Relaxed structures from a DFT study of an adlayer of CH3O on Mo(110)

They can include metastable forms and reference structures, such as a clean host or a free molecule. Learned potentials proposed many of the starting structures, and made any amorphous part.

A slab (C12H36Mo64O12), relaxed in rev-vdW-DF2 with the first 32 atoms held:
124
Lattice="10.9074 0 0 -3.6358 10.2836 0 0 0 25" pbc="T T F"
Mo 0 0 6
Mo 2.727 0 6
Mo 5.454 0 6
Mo 8.181 0 6
Mo -0.909 2.571 6
Mo 1.818 2.571 6
Mo 4.545 2.571 6
Mo 7.272 2.571 6
Mo -1.818 5.142 6
Mo 0.909 5.142 6
Mo 3.636 5.142 6
Mo 6.363 5.142 6
Mo -2.727 7.713 6
Mo 0 7.713 6
Mo 2.727 7.713 6
Mo 5.454 7.713 6
Mo 0.909 1.285 8.226
Mo 3.636 1.285 8.226
Mo 6.363 1.285 8.226
Mo 9.089 1.285 8.226
Mo 0 3.856 8.226
Mo 2.727 3.856 8.226
Mo 5.454 3.856 8.226
Mo 8.181 3.856 8.226
Mo -0.909 6.427 8.226
Mo 1.818 6.427 8.226
Mo 4.545 6.427 8.226
Mo 7.272 6.427 8.226
Mo -1.818 8.998 8.226
Mo 0.909 8.998 8.226
Mo 3.636 8.998 8.226
Mo 6.363 8.998 8.226
Mo 0.014 0.001 10.417
Mo 8.184 0.007 10.435
Mo -0.905 2.566 10.434
Mo -1.811 5.143 10.448
Mo 3.651 5.133 10.422
Mo 0.89 5.163 10.433
Mo 2.713 7.722 10.443
Mo 5.48 7.695 10.45
Mo 4.565 2.538 10.475
Mo 1.81 2.558 10.462
Mo 7.27 2.574 10.485
Mo 6.383 5.116 10.519
Mo -2.711 7.691 10.495
Mo 0.001 7.708 10.501
Mo -0.904 10.276 10.497
Mo 1.83 10.279 10.476
Mo 9.117 1.114 12.525
Mo 2.742 3.878 12.505
Mo 4.515 6.418 12.538
Mo 1.948 6.287 12.64
Mo 6.374 8.945 12.582
Mo -1.771 9.099 12.605
Mo 0.874 1.295 12.699
Mo 3.712 1.357 12.669
Mo 0.011 3.849 12.655
Mo 5.466 3.841 12.681
Mo 8.312 3.92 12.651
Mo -0.985 6.34 12.738
Mo 3.815 8.945 12.68
Mo 1.023 9.147 12.729
Mo 6.359 1.188 12.784
Mo 7.361 6.465 12.817
O 6.845 2.937 13.996
O 2.312 8.026 14.027
O -0.517 8.077 13.96
O 0.459 5.499 14.142
O 7.738 0.301 14.229
O 3.674 2.977 14.206
O 5.447 5.462 14.202
O 1.655 0.17 14.343
O 4.814 0.393 14.307
O 0.357 2.648 14.35
O 8.461 5.467 14.413
O 7.043 7.994 14.366
H 9.462 1.801 14.875
H 3.585 5.412 15.071
C -0.76 2.596 15.21
H 9.589 3.54 15.178
H 5.153 7.885 15.177
H 10.709 0.215 15.264
H -2.012 7.946 15.34
C -0.925 8.052 15.328
C 6.764 2.974 15.412
C 4.642 5.392 15.377
C 2.34 7.918 15.445
C 0.869 0.168 15.519
H 2.258 2.23 15.519
C 3.053 2.975 15.493
C 0.557 5.217 15.542
C 6.199 8.039 15.492
C 7.777 0.217 15.656
C 4.423 0.399 15.68
H 5.986 2.289 15.748
H 2.616 3.951 15.704
H 6.509 3.974 15.739
H 0.837 4.173 15.675
H 3 7.097 15.739
H 3.34 0.515 15.753
C 8.182 5.541 15.807
H -0.46 7.21 15.842
H 1.336 7.727 15.827
H -0.651 8.974 15.832
H 7.722 2.692 15.859
H 4.828 4.469 15.932
H 2.709 8.833 15.899
H -0.4 5.38 16.046
H 7.103 5.588 15.984
H 1.322 5.842 16.014
H 6.274 9.017 15.981
H 4.4 9.488 15.965
H 6.814 0.487 16.101
H 8.542 0.883 16.079
H 1.115 1.041 16.146
H 4.842 6.232 16.051
H -2.593 9.554 16.127
H 4.889 1.225 16.229
H 6.483 7.287 16.243
H 1.091 9.758 16.177
H -0.447 2.402 16.258
H 3.789 2.771 16.285
H 8.578 4.657 16.333
H 8.625 6.427 16.274

A slab (C12H36Mo64O12), relaxed in rev-vdW-DF2 with the first 32 atoms held:
124
Lattice="10.9074 0 0 -3.6358 10.2836 0 0 0 25" pbc="T T F"
Mo 0 0 6
Mo 2.727 0 6
Mo 5.454 0 6
Mo 8.181 0 6
Mo -0.909 2.571 6
Mo 1.818 2.571 6
Mo 4.545 2.571 6
Mo 7.272 2.571 6
Mo -1.818 5.142 6
Mo 0.909 5.142 6
Mo 3.636 5.142 6
Mo 6.363 5.142 6
Mo -2.727 7.713 6
Mo 0 7.713 6
Mo 2.727 7.713 6
Mo 5.454 7.713 6
Mo 0.909 1.285 8.226
Mo 3.636 1.285 8.226
Mo 6.363 1.285 8.226
Mo 9.089 1.285 8.226
Mo 0 3.856 8.226
Mo 2.727 3.856 8.226
Mo 5.454 3.856 8.226
Mo 8.181 3.856 8.226
Mo -0.909 6.427 8.226
Mo 1.818 6.427 8.226
Mo 4.545 6.427 8.226
Mo 7.272 6.427 8.226
Mo -1.818 8.998 8.226
Mo 0.909 8.998 8.226
Mo 3.636 8.998 8.226
Mo 6.363 8.998 8.226
Mo 8.167 0.022 10.416
Mo -0.904 2.565 10.414
Mo -1.799 5.146 10.444
Mo 3.654 5.143 10.428
Mo 0.889 5.156 10.437
Mo 5.454 7.695 10.443
Mo -3.623 10.273 10.429
Mo 2.731 0.001 10.488
Mo 5.458 0.011 10.498
Mo 1.818 2.533 10.469
Mo 4.582 2.53 10.485
Mo 7.274 2.582 10.472
Mo 6.367 5.146 10.488
Mo -2.684 7.692 10.486
Mo 0.014 7.72 10.527
Mo 2.749 7.694 10.477
Mo 9.089 1.156 12.521
Mo 2.764 3.849 12.47
Mo 6.365 8.976 12.503
Mo 5.419 3.809 12.572
Mo 8.304 3.874 12.621
Mo 1.937 6.22 12.615
Mo 7.293 6.456 12.626
Mo 0.966 9.02 12.643
Mo 3.783 8.989 12.608
Mo 0.884 1.319 12.665
Mo 0.004 3.828 12.675
Mo -1.791 9.046 12.696
Mo -0.935 6.276 12.788
Mo 6.34 1.141 12.873
Mo 3.675 1.223 12.858
Mo 4.626 6.364 12.867
O 2.338 8.01 13.942
O 6.8 3.024 13.986
O -0.494 8.047 14.011
O 3.889 3.165 14.132
O 7.508 8.213 14.114
O 2.071 0.446 14.241
O 0.479 5.445 14.193
O 8.44 5.583 14.25
O 7.807 0.343 14.259
O 0.394 2.634 14.365
O 4.965 0.596 14.51
O 4.785 6.318 14.878
H 9.715 1.516 15.029
H 3.107 4.822 15.07
H 6.347 4.622 15.167
H 6.645 9.752 15.165
C -0.659 2.438 15.288
H 9.525 3.271 15.262
C 6.557 3.558 15.284
C 3.269 3.755 15.275
C 2.573 8.093 15.344
H 5.842 8.166 15.315
C 6.813 8.672 15.271
H 2.301 3.277 15.439
C -0.484 8.279 15.411
H 3.639 8.257 15.517
C 1.758 0.671 15.623
C 0.482 5.218 15.604
C 8.213 5.918 15.623
H 0.091 9.182 15.597
C 7.849 0.456 15.678
H 5.685 3.087 15.731
H 0.719 0.407 15.824
H 0.8 4.195 15.813
H 7.171 6.211 15.778
H 2.287 7.156 15.831
H -1.504 8.433 15.775
H 1.998 8.915 15.772
C 4.807 0.965 15.876
H 1.887 1.724 15.878
H 7.432 3.402 15.933
H -2.061 6.75 15.927
H -0.023 7.443 15.943
H 7.841 1.509 15.992
H 3.977 1.659 16.015
H -0.512 5.364 16.032
H 1.188 5.893 16.105
H 3.368 10.232 16.143
H 5.128 10.277 16.076
H 3.898 3.653 16.177
H 7.387 8.477 16.197
H 2.398 0.077 16.279
H 5.712 1.418 16.288
H -0.263 2.35 16.322
H 8.44 5.058 16.273
C 4.747 6.222 16.264
H 4.603 0.081 16.508
H 3.737 5.981 16.65
H 5.419 5.433 16.654
H 5.053 7.168 16.759

A slab (C12H36Mo64O12), relaxed in rev-vdW-DF2 with the first 32 atoms held:
124
Lattice="10.9074 0 0 -3.6358 10.2836 0 0 0 25" pbc="T T F"
Mo 0 0 6
Mo 2.727 0 6
Mo 5.454 0 6
Mo 8.181 0 6
Mo -0.909 2.571 6
Mo 1.818 2.571 6
Mo 4.545 2.571 6
Mo 7.272 2.571 6
Mo -1.818 5.142 6
Mo 0.909 5.142 6
Mo 3.636 5.142 6
Mo 6.363 5.142 6
Mo -2.727 7.713 6
Mo 0 7.713 6
Mo 2.727 7.713 6
Mo 5.454 7.713 6
Mo 0.909 1.285 8.226
Mo 3.636 1.285 8.226
Mo 6.363 1.285 8.226
Mo 9.089 1.285 8.226
Mo 0 3.856 8.226
Mo 2.727 3.856 8.226
Mo 5.454 3.856 8.226
Mo 8.181 3.856 8.226
Mo -0.909 6.427 8.226
Mo 1.818 6.427 8.226
Mo 4.545 6.427 8.226
Mo 7.272 6.427 8.226
Mo -1.818 8.998 8.226
Mo 0.909 8.998 8.226
Mo 3.636 8.998 8.226
Mo 6.363 8.998 8.226
Mo 8.152 0.011 10.425
Mo -0.898 2.582 10.427
Mo 0.888 5.138 10.439
Mo 3.657 5.143 10.407
Mo 2.718 7.725 10.419
Mo 5.468 7.703 10.434
Mo -3.624 10.276 10.416
Mo 2.718 0.016 10.526
Mo 5.426 0.016 10.491
Mo 1.803 2.583 10.488
Mo 4.541 2.579 10.49
Mo 7.224 2.601 10.474
Mo -1.818 5.142 10.489
Mo 6.356 5.152 10.508
Mo -2.728 7.723 10.475
Mo -0.044 7.743 10.479
Mo 9.059 1.289 12.49
Mo 1.812 6.435 12.504
Mo 3.632 9.008 12.509
Mo 0.685 1.221 12.628
Mo 8.157 3.816 12.574
Mo 2.677 4.04 12.616
Mo 4.358 6.409 12.641
Mo -0.886 6.458 12.642
Mo 6.295 9.144 12.642
Mo 3.663 1.38 12.694
Mo 7.341 6.54 12.703
Mo 0.853 9.001 12.683
Mo 6.339 1.35 12.779
Mo 5.334 3.787 12.818
Mo -1.936 8.935 12.838
Mo -0.1 3.912 12.867
O 2.162 2.33 13.884
O 6.957 4.79 14.025
O 5.85 7.426 13.96
O 2.484 9.768 14.13
O -0.404 9.945 14.094
O 8.011 2.077 14.154
O 0.753 7.192 14.165
O 4.104 4.839 14.256
O -2.072 7.248 14.3
O -3.234 9.925 14.286
O 5.166 2.198 14.392
O -0.206 3.978 14.897
H 8.802 0.521 15.239
H 9.77 2.01 15.212
H 8.643 4.921 15.159
H 3.457 8.325 15.232
C 8.75 1.617 15.281
C 2.084 2.444 15.301
C 7.589 4.683 15.298
H 1.244 5.546 15.295
C 1.395 6.631 15.312
H 2.47 6.836 15.26
C 5.738 7.589 15.371
C 2.99 9.302 15.382
C -0.029 9.858 15.465
H 1.141 2.015 15.639
H 2.089 3.499 15.585
H 5.577 8.644 15.608
H 4.393 0.295 15.662
H 7.533 3.663 15.673
C 4.205 4.815 15.674
H -0.98 6.215 15.737
C -1.651 7.073 15.659
H 0.362 8.861 15.674
C -3.258 9.902 15.711
H 2.923 1.921 15.769
C 5.551 2.118 15.767
H 4.889 7.019 15.755
H 3.744 9.987 15.783
H 6.232 1.279 15.936
H 6.651 7.247 15.869
H 5.228 5.034 16.001
H 7.125 5.362 16.03
H -1.128 7.958 16.017
H 1.097 0.327 16.131
H 6.041 3.035 16.1
H 3.924 3.84 16.072
H 3.527 5.561 16.119
H -3.024 8.908 16.099
H 2.194 9.197 16.133
H -0.876 10.059 16.129
H 6.662 10.194 16.091
H 8.285 1.936 16.236
C -0.293 3.944 16.284
H 8.398 6.901 16.325
H 0.993 7.059 16.253
H 4.672 1.984 16.419
H -0.195 2.92 16.7
H -1.26 4.325 16.665
H 0.5 4.55 16.772

A slab (C12H36Mo64O12), relaxed in rev-vdW-DF2 with the first 32 atoms held:
124
Lattice="10.9074 0 0 -3.6358 10.2836 0 0 0 25" pbc="T T F"
Mo 0 0 6
Mo 2.727 0 6
Mo 5.454 0 6
Mo 8.181 0 6
Mo -0.909 2.571 6
Mo 1.818 2.571 6
Mo 4.545 2.571 6
Mo 7.272 2.571 6
Mo -1.818 5.142 6
Mo 0.909 5.142 6
Mo 3.636 5.142 6
Mo 6.363 5.142 6
Mo -2.727 7.713 6
Mo 0 7.713 6
Mo 2.727 7.713 6
Mo 5.454 7.713 6
Mo 0.909 1.285 8.226
Mo 3.636 1.285 8.226
Mo 6.363 1.285 8.226
Mo 9.089 1.285 8.226
Mo 0 3.856 8.226
Mo 2.727 3.856 8.226
Mo 5.454 3.856 8.226
Mo 8.181 3.856 8.226
Mo -0.909 6.427 8.226
Mo 1.818 6.427 8.226
Mo 4.545 6.427 8.226
Mo 7.272 6.427 8.226
Mo -1.818 8.998 8.226
Mo 0.909 8.998 8.226
Mo 3.636 8.998 8.226
Mo 6.363 8.998 8.226
Mo 8.197 0.003 10.44
Mo 9.993 2.573 10.415
Mo 0.898 5.144 10.435
Mo 3.654 5.131 10.407
Mo 2.716 7.719 10.431
Mo 5.496 7.702 10.446
Mo -3.618 10.277 10.418
Mo 4.554 2.533 10.452
Mo 1.816 2.551 10.463
Mo 7.265 2.571 10.494
Mo 6.386 5.11 10.534
Mo 9.076 5.137 10.469
Mo 0.006 7.698 10.506
Mo 8.181 7.696 10.471
Mo -0.897 10.269 10.514
Mo 1.818 10.273 10.494
Mo 9.14 1.133 12.538
Mo 2.768 3.87 12.504
Mo 4.556 6.424 12.471
Mo 0.855 1.356 12.629
Mo 1.972 6.295 12.622
Mo -1.77 9.04 12.605
Mo 6.356 1.2 12.748
Mo 5.389 3.731 12.667
Mo -0.016 3.864 12.667
Mo 8.358 3.898 12.713
Mo -0.936 6.455 12.666
Mo 6.427 8.919 12.656
Mo 3.859 8.951 12.666
Mo 1.105 9.075 12.748
Mo 3.699 1.339 12.826
Mo 7.436 6.486 12.955
O 6.763 2.915 14.031
O 5.666 5.479 14.018
O -0.521 8.107 14.042
O 2.053 0.376 14.086
O 7.778 0.354 14.125
O 0.445 5.527 14.067
O 2.415 7.949 14.076
O 4.896 0.337 14.308
O 0.524 2.686 14.348
O 3.739 3.075 14.288
O 8.394 5.261 14.518
O 6.998 7.985 14.529
H 3.825 5.537 14.895
H 9.549 3.069 15.145
C 4.841 5.905 15.092
H 4.811 6.997 15.102
C -0.453 2.472 15.348
C -0.988 7.754 15.346
C 1.541 0.318 15.417
H 10.169 1.418 15.359
C 6.454 2.901 15.421
H -1.045 6.677 15.402
H -3.124 10.236 15.354
C 8.072 0.363 15.512
C 0.568 5.252 15.464
C 2.509 7.843 15.494
H -1.99 8.148 15.491
C 3.309 3.244 15.634
H 1.299 4.455 15.594
C 4.585 0.243 15.696
H 5.907 1.992 15.665
H 5.838 3.764 15.676
H 5.344 10.059 15.677
H 2.36 2.725 15.797
H 2.708 6.806 15.786
H 1.537 1.306 15.879
H 8.253 1.377 15.873
H 3.147 4.3 15.872
H -0.389 4.909 15.865
C 8.153 5.21 15.907
C 6.655 8.063 15.896
H 3.33 8.462 15.874
H 0.377 9.621 15.886
H 3.983 1.091 16.024
H 7.368 2.933 16.018
H 0.882 6.138 16.022
H 1.578 8.155 15.976
H -1.503 9.937 16.048
H 5.196 5.541 16.076
H -0.319 8.104 16.147
H 5.595 8.311 16.057
H 3.617 10.22 16.104
H 7.085 5.173 16.155
H 5.497 0.201 16.308
H 4.062 2.877 16.35
H -0.056 2.739 16.351
H 8.631 4.324 16.36
H 8.57 6.087 16.429
H 6.839 7.116 16.416
H 7.244 8.838 16.422

A slab (C13H39Mo64O13), relaxed in rev-vdW-DF2 with the first 32 atoms held:
129
Lattice="10.9074 0 0 -3.6358 10.2836 0 0 0 25" pbc="T T F"
Mo 0 0 6
Mo 2.727 0 6
Mo 5.454 0 6
Mo 8.181 0 6
Mo -0.909 2.571 6
Mo 1.818 2.571 6
Mo 4.545 2.571 6
Mo 7.272 2.571 6
Mo -1.818 5.142 6
Mo 0.909 5.142 6
Mo 3.636 5.142 6
Mo 6.363 5.142 6
Mo -2.727 7.713 6
Mo 0 7.713 6
Mo 2.727 7.713 6
Mo 5.454 7.713 6
Mo 0.909 1.285 8.226
Mo 3.636 1.285 8.226
Mo 6.363 1.285 8.226
Mo 9.089 1.285 8.226
Mo 0 3.856 8.226
Mo 2.727 3.856 8.226
Mo 5.454 3.856 8.226
Mo 8.181 3.856 8.226
Mo -0.909 6.427 8.226
Mo 1.818 6.427 8.226
Mo 4.545 6.427 8.226
Mo 7.272 6.427 8.226
Mo -1.818 8.998 8.226
Mo 0.909 8.998 8.226
Mo 3.636 8.998 8.226
Mo 6.363 8.998 8.226
Mo 4.558 2.59 10.449
Mo 9.991 2.566 10.438
Mo -1.785 5.132 10.446
Mo 0.908 5.16 10.416
Mo -2.709 7.721 10.436
Mo 2.74 7.709 10.443
Mo 5.426 7.718 10.44
Mo 2.703 0.023 10.477
Mo 10.9 0.012 10.492
Mo 1.833 2.587 10.454
Mo 7.256 2.564 10.502
Mo 3.66 5.144 10.472
Mo 6.361 5.121 10.463
Mo -0.025 7.72 10.502
Mo 1.805 10.276 10.47
Mo 4.548 10.272 10.481
Mo 2.741 3.84 12.549
Mo 7.358 6.441 12.46
Mo 6.296 1.274 12.562
Mo 0.007 3.989 12.553
Mo 1.705 6.466 12.553
Mo 0.889 8.944 12.611
Mo 3.659 1.333 12.655
Mo 9.137 1.307 12.692
Mo 0.776 1.424 12.704
Mo 8.215 3.866 12.687
Mo 4.622 6.356 12.677
Mo 6.401 8.895 12.691
Mo -1.864 8.991 12.688
Mo 3.56 8.985 12.711
Mo 5.551 4.007 12.925
Mo -1.132 6.519 13.204
O 7.596 0.455 14.036
O 2.318 2.155 14.029
O 1.509 4.812 13.977
O -0.371 9.92 13.996
O 5.093 2.133 14.111
O 4.864 8.081 14.074
O -1.221 4.487 14.156
O 2.083 8.144 14.197
O 7.667 9.093 14.363
O -0.465 1.481 14.458
O 7.061 3.946 14.459
O 4.448 4.984 14.58
H 6.448 5.794 15.118
H 8.183 5.537 15.183
O -1.026 7.002 15.23
H 3.192 3.422 15.34
C 7.22 5.05 15.335
C 1.539 5.45 15.254
H 0.733 6.182 15.267
C 7.934 0.487 15.411
C 2.438 2.648 15.351
H 2.509 5.929 15.355
H 3.789 7.02 15.442
C 4.635 7.699 15.423
C -0.737 9.947 15.371
H 1.954 0.198 15.452
H 5.53 0.746 15.546
C 5.394 1.823 15.465
C -1.109 3.952 15.475
H 7.598 7.355 15.495
H 5.216 10.205 15.536
H 9 3.219 15.626
H -0.147 3.461 15.575
C 1.734 8.372 15.559
C 7.532 8.438 15.603
H 8.096 1.524 15.73
H 1.485 3.073 15.653
H 0.691 8.105 15.7
H -0.889 8.921 15.68
C -0.244 1.178 15.82
H 6.311 2.344 15.757
H 5.513 7.177 15.794
H 1.878 9.424 15.822
H 7.157 0.039 16.042
H 3.672 0.139 15.982
C 4.565 4.831 15.996
H 10.512 0.131 16.062
H 0.775 1.419 16.127
H 2.706 1.869 16.072
H 4.582 2.116 16.135
H 1.399 4.751 16.089
H 4.433 8.555 16.074
H 6.571 8.698 16.061
H -1.197 4.74 16.217
H 5.14 3.941 16.257
H 2.34 7.771 16.25
H -2.607 8.768 16.312
H 7.14 4.721 16.389
H 9.995 1.757 16.48
H 3.576 4.745 16.475
H 5.058 5.666 16.508
C -1.054 6.861 16.614
H -0.227 6.232 17.005
H -2.002 6.425 16.993
H -0.945 7.84 17.136

A slab (C13H39Mo64O13), relaxed in rev-vdW-DF2 with the first 32 atoms held:
129
Lattice="10.9074 0 0 -3.6358 10.2836 0 0 0 25" pbc="T T F"
Mo 0 0 6
Mo 2.727 0 6
Mo 5.454 0 6
Mo 8.181 0 6
Mo -0.909 2.571 6
Mo 1.818 2.571 6
Mo 4.545 2.571 6
Mo 7.272 2.571 6
Mo -1.818 5.142 6
Mo 0.909 5.142 6
Mo 3.636 5.142 6
Mo 6.363 5.142 6
Mo -2.727 7.713 6
Mo 0 7.713 6
Mo 2.727 7.713 6
Mo 5.454 7.713 6
Mo 0.909 1.285 8.226
Mo 3.636 1.285 8.226
Mo 6.363 1.285 8.226
Mo 9.089 1.285 8.226
Mo 0 3.856 8.226
Mo 2.727 3.856 8.226
Mo 5.454 3.856 8.226
Mo 8.181 3.856 8.226
Mo -0.909 6.427 8.226
Mo 1.818 6.427 8.226
Mo 4.545 6.427 8.226
Mo 7.272 6.427 8.226
Mo -1.818 8.998 8.226
Mo 0.909 8.998 8.226
Mo 3.636 8.998 8.226
Mo 6.363 8.998 8.226
Mo 2.714 0.013 10.431
Mo 5.426 0.005 10.448
Mo -1.799 5.145 10.44
Mo 6.36 5.123 10.448
Mo 0.924 5.161 10.431
Mo -2.719 7.705 10.441
Mo 2.746 7.73 10.445
Mo 7.239 10.277 10.445
Mo -0.906 2.562 10.492
Mo 1.811 2.586 10.484
Mo 4.544 2.578 10.491
Mo 7.271 2.563 10.525
Mo 3.634 5.123 10.451
Mo 0.007 7.716 10.475
Mo 5.454 7.704 10.465
Mo 4.559 10.272 10.464
Mo 7.434 6.464 12.505
Mo 0.82 1.195 12.612
Mo 6.405 1.226 12.616
Mo 3.561 1.29 12.641
Mo 8.186 3.895 12.629
Mo -0.056 4.032 12.594
Mo 4.608 6.295 12.573
Mo 1.735 6.461 12.639
Mo -1.78 8.946 12.582
Mo 0.904 8.953 12.608
Mo 3.568 8.95 12.577
Mo 2.808 3.966 12.741
Mo 6.371 9.112 12.738
Mo 9.045 1.228 12.827
Mo 5.488 3.949 12.837
Mo -0.937 6.456 12.934
O 2.202 2.206 13.947
O 5.04 2.009 14.021
O 4.807 7.943 14.001
O 9.57 3.114 14.061
O 1.411 4.829 14.081
O 7.623 8.064 14.104
O -0.269 9.926 14.054
O 2.009 8.081 14.231
O 10.421 0.48 14.385
O 7.633 1.269 14.396
O 6.947 3.975 14.368
O 4.216 4.624 14.495
H 7.992 5.672 14.877
H 6.226 5.799 14.986
O -1.03 6.59 15.021
H 3.106 9.848 15.104
C 7.077 5.135 15.159
H 3.591 6.811 15.196
H 4.849 9.887 15.245
H -1.928 10.179 15.206
C 7.59 0.215 15.323
C 1.97 2.407 15.329
C 4.436 7.491 15.302
C -0.947 9.698 15.27
C 5.104 1.664 15.399
C 9.43 3.52 15.422
H -1.518 4.603 15.44
C 1.435 5.24 15.446
H -1.089 8.623 15.368
H 5.131 0.578 15.488
H 0.913 2.633 15.458
H 0.872 6.156 15.493
C 7.369 8.108 15.501
C 1.569 8.228 15.581
H 2.553 3.252 15.665
H 0.537 7.901 15.667
H 6.366 8.482 15.678
C 10.327 0.673 15.81
H 6.014 2.092 15.837
H 8.514 3.081 15.842
H 2.463 5.408 15.769
H 5.268 6.96 15.761
H 2.237 1.537 15.931
H 4.225 2.032 15.93
C 4.487 4.467 15.892
H 7.453 7.119 15.95
H 1.625 9.272 15.91
H -0.612 3.208 16.019
H 4.162 8.317 15.97
H -2.845 8.767 16.025
H 9.613 1.454 16.052
H 5.402 3.904 16.063
H 0.958 4.504 16.103
H -0.388 10.088 16.14
H 0.395 0.928 16.235
H 7.126 4.88 16.237
H 2.189 7.64 16.272
H 6.354 10.06 16.334
H 7.501 0.595 16.363
H 3.688 3.943 16.434
H 4.586 5.438 16.396
C -1.151 6.535 16.417
H -2.047 5.987 16.76
H -0.291 6.034 16.902
H -1.212 7.542 16.877

A slab (C13H39Mo64O13), relaxed in rev-vdW-DF2 with the first 32 atoms held:
129
Lattice="10.9074 0 0 -3.6358 10.2836 0 0 0 25" pbc="T T F"
Mo 0 0 6
Mo 2.727 0 6
Mo 5.454 0 6
Mo 8.181 0 6
Mo -0.909 2.571 6
Mo 1.818 2.571 6
Mo 4.545 2.571 6
Mo 7.272 2.571 6
Mo -1.818 5.142 6
Mo 0.909 5.142 6
Mo 3.636 5.142 6
Mo 6.363 5.142 6
Mo -2.727 7.713 6
Mo 0 7.713 6
Mo 2.727 7.713 6
Mo 5.454 7.713 6
Mo 0.909 1.285 8.226
Mo 3.636 1.285 8.226
Mo 6.363 1.285 8.226
Mo 9.089 1.285 8.226
Mo 0 3.856 8.226
Mo 2.727 3.856 8.226
Mo 5.454 3.856 8.226
Mo 8.181 3.856 8.226
Mo -0.909 6.427 8.226
Mo 1.818 6.427 8.226
Mo 4.545 6.427 8.226
Mo 7.272 6.427 8.226
Mo -1.818 8.998 8.226
Mo 0.909 8.998 8.226
Mo 3.636 8.998 8.226
Mo 6.363 8.998 8.226
Mo -1.792 5.14 10.443
Mo 0.907 5.157 10.414
Mo -2.711 7.722 10.442
Mo 5.434 7.723 10.442
Mo -0.004 0.011 10.47
Mo 2.707 0.023 10.471
Mo 1.834 2.585 10.469
Mo 4.565 2.578 10.461
Mo 7.262 2.561 10.509
Mo 9.994 2.563 10.464
Mo 3.654 5.137 10.459
Mo 6.357 5.128 10.457
Mo -0.029 7.721 10.494
Mo 2.74 7.718 10.463
Mo 1.792 10.279 10.456
Mo 4.543 10.274 10.466
Mo 7.356 6.465 12.454
Mo 6.385 1.271 12.618
Mo 2.748 3.881 12.6
Mo 8.203 3.93 12.641
Mo 0.007 4.013 12.565
Mo 4.584 6.298 12.636
Mo 1.647 6.431 12.579
Mo 0.866 8.949 12.607
Mo 3.523 8.942 12.603
Mo 9.148 1.292 12.725
Mo 0.824 1.373 12.671
Mo 3.705 1.352 12.668
Mo -1.895 8.986 12.689
Mo 6.352 8.989 12.696
Mo 5.51 3.963 12.906
Mo -1.105 6.517 13.236
O 2.328 2.175 13.997
O 1.484 4.824 14.031
O 4.823 8.05 13.999
O -0.39 9.928 13.985
O 5.121 2.09 14.151
O -1.272 4.479 14.162
O 2.061 8.133 14.181
O 7.734 1.404 14.293
O -0.411 1.568 14.412
O 7.004 4.1 14.404
O 7.618 9.034 14.397
O 4.364 4.914 14.542
H 6.351 6.005 14.84
H 8.105 5.763 14.96
C 7.133 5.294 15.145
H 3.362 9.966 15.129
H 5.115 10.108 15.123
O -1.05 6.988 15.247
C 7.826 0.387 15.257
C 2.312 2.622 15.342
C 1.51 5.407 15.334
H 1.908 0.178 15.425
H 3.01 3.441 15.42
H 0.718 6.15 15.363
H 3.75 7.023 15.385
C 4.593 7.706 15.357
C -0.767 9.951 15.357
C 5.376 1.864 15.536
H 8.879 3.107 15.495
C -1.316 3.938 15.486
H 2.485 5.87 15.478
C 1.677 8.356 15.538
H 1.304 2.965 15.563
H 5.514 0.797 15.714
H 7.602 7.387 15.67
H 0.65 8.031 15.664
C 7.502 8.471 15.683
H -0.898 8.923 15.675
C -0.362 1.166 15.767
H 6.296 2.393 15.818
H -0.324 3.592 15.775
H 5.474 7.209 15.753
H 1.75 9.418 15.794
H 10.288 0.125 15.903
H 3.624 0.169 15.971
C 4.575 4.795 15.953
H 4.38 8.575 15.991
H 2.582 1.838 16.053
H 4.538 2.21 16.146
H 1.345 4.675 16.136
H 6.536 8.727 16.134
H 0.632 1.307 16.206
H 5.315 4.032 16.187
H -1.641 4.701 16.191
H 7.046 5.103 16.23
H 2.312 7.803 16.244
H 7.797 0.801 16.286
H 9.84 1.75 16.378
H 4.919 5.72 16.428
H -2.643 8.874 16.363
H 3.645 4.535 16.484
C -1.075 6.826 16.632
H -0.315 6.111 17.004
H -2.057 6.477 17.009
H -0.872 7.786 17.159
